Relaxed structures: Mo(110) on Na2O(111) (antifluorite structure)

The metal film is strained to fit the substrate, and the learned potential PET-MAD placed it. DFT then relaxed the substrate's upper half and the film's two nearest planes, with the rest of the film rigid.

The substrate's slab alone (48 Na and 24 O atoms), relaxed in r2SCAN+rVV10:
72
Lattice="-7.7469 6.709 0 -7.7469 -6.709 0 0 0 28.9033" pbc="T T F"
Na -7.748 -4.474 5.5
Na -13.558 -1.12 5.5
Na -9.685 -1.12 5.5
Na -5.812 -1.12 5.5
Na -1.938 -1.12 5.5
Na -11.622 2.235 5.5
Na -7.748 2.235 5.5
Na -3.875 2.235 5.5
O -11.622 -2.238 6.307
O -7.748 -2.238 6.307
O -3.875 -2.238 6.307
O -13.558 1.116 6.307
O -9.685 1.116 6.307
O -5.812 1.117 6.307
O -1.938 1.117 6.307
O -7.748 4.471 6.307
Na -9.685 -3.356 7.095
Na -5.812 -3.356 7.095
Na -11.622 -0.002 7.095
Na -7.748 -0.002 7.095
Na -3.875 -0.002 7.095
Na -0.002 -0.002 7.095
Na -9.685 3.353 7.095
Na -5.812 3.353 7.095
Na -11.62 -2.237 8.681
Na -7.747 -2.237 8.681
Na -3.874 -2.237 8.681
Na -13.557 1.118 8.681
Na -9.684 1.118 8.681
Na -5.81 1.118 8.681
Na -1.937 1.118 8.681
Na -7.747 4.472 8.681
O -9.684 -3.354 9.472
O -5.81 -3.354 9.472
O -11.62 0 9.472
O -7.747 0 9.472
O -3.873 0 9.472
O 0 0 9.472
O -9.684 3.355 9.472
O -5.81 3.354 9.472
Na -7.747 -4.473 10.263
Na -13.557 -1.119 10.263
Na -9.684 -1.119 10.263
Na -5.811 -1.119 10.263
Na -1.937 -1.119 10.263
Na -11.621 2.236 10.263
Na -7.747 2.236 10.263
Na -3.874 2.236 10.263
Na -9.685 -3.356 11.848
Na -5.812 -3.356 11.848
Na -11.622 -0.001 11.848
Na -7.748 -0.001 11.848
Na -3.875 -0.001 11.848
Na -0.002 -0.001 11.848
Na -9.685 3.353 11.848
Na -5.812 3.353 11.848
O -7.749 -4.475 12.636
O -13.559 -1.12 12.636
O -9.685 -1.12 12.636
O -5.812 -1.12 12.636
O -1.938 -1.12 12.636
O -11.622 2.234 12.636
O -7.749 2.234 12.636
O -3.875 2.234 12.636
Na -11.623 -2.238 13.443
Na -7.75 -2.238 13.443
Na -3.877 -2.238 13.443
Na -13.56 1.116 13.443
Na -9.687 1.116 13.443
Na -5.813 1.116 13.443
Na -1.94 1.116 13.443
Na -7.75 4.471 13.443

The strained film alone (60 Mo atoms), relaxed in r2SCAN+rVV10:
60
Lattice="-7.7469 6.709 0 -7.7469 -6.709 0 0 0 28.9033" pbc="T T F"
Mo -8.361 -4.862 15.79
Mo -9.91 -2.626 15.79
Mo -6.811 -2.626 15.79
Mo -3.713 -2.626 15.79
Mo -14.558 -0.39 15.79
Mo -11.459 -0.39 15.79
Mo -8.361 -0.39 15.79
Mo -5.262 -0.39 15.79
Mo -2.163 -0.39 15.79
Mo -13.009 1.847 15.79
Mo -9.91 1.847 15.79
Mo -6.811 1.847 15.79
Mo -3.713 1.847 15.79
Mo -8.361 4.083 15.79
Mo -5.262 4.083 15.79
Mo -6.808 -4.863 17.922
Mo -11.456 -2.626 17.922
Mo -8.357 -2.626 17.922
Mo -5.259 -2.626 17.922
Mo -13.006 -0.39 17.922
Mo -9.907 -0.39 17.922
Mo -6.808 -0.39 17.922
Mo -3.709 -0.39 17.922
Mo -0.61 -0.39 17.922
Mo -11.456 1.846 17.922
Mo -8.357 1.846 17.922
Mo -5.259 1.846 17.922
Mo -2.16 1.846 17.922
Mo -9.907 4.083 17.922
Mo -6.808 4.083 17.922
Mo -8.356 -4.862 20.15
Mo -9.906 -2.626 20.15
Mo -6.807 -2.626 20.15
Mo -3.708 -2.626 20.15
Mo -14.554 -0.39 20.15
Mo -11.455 -0.39 20.15
Mo -8.356 -0.39 20.15
Mo -5.258 -0.39 20.15
Mo -2.159 -0.39 20.15
Mo -13.005 1.846 20.15
Mo -9.906 1.846 20.15
Mo -6.807 1.846 20.15
Mo -3.708 1.847 20.15
Mo -8.357 4.083 20.15
Mo -5.258 4.083 20.15
Mo -6.807 -4.862 22.372
Mo -11.455 -2.626 22.372
Mo -8.356 -2.626 22.372
Mo -5.258 -2.626 22.372
Mo -13.005 -0.39 22.372
Mo -9.906 -0.39 22.372
Mo -6.807 -0.39 22.372
Mo -3.708 -0.39 22.372
Mo -0.61 -0.39 22.372
Mo -11.455 1.846 22.372
Mo -8.357 1.846 22.372
Mo -5.258 1.846 22.372
Mo -2.159 1.846 22.372
Mo -9.906 4.083 22.372
Mo -6.807 4.083 22.372
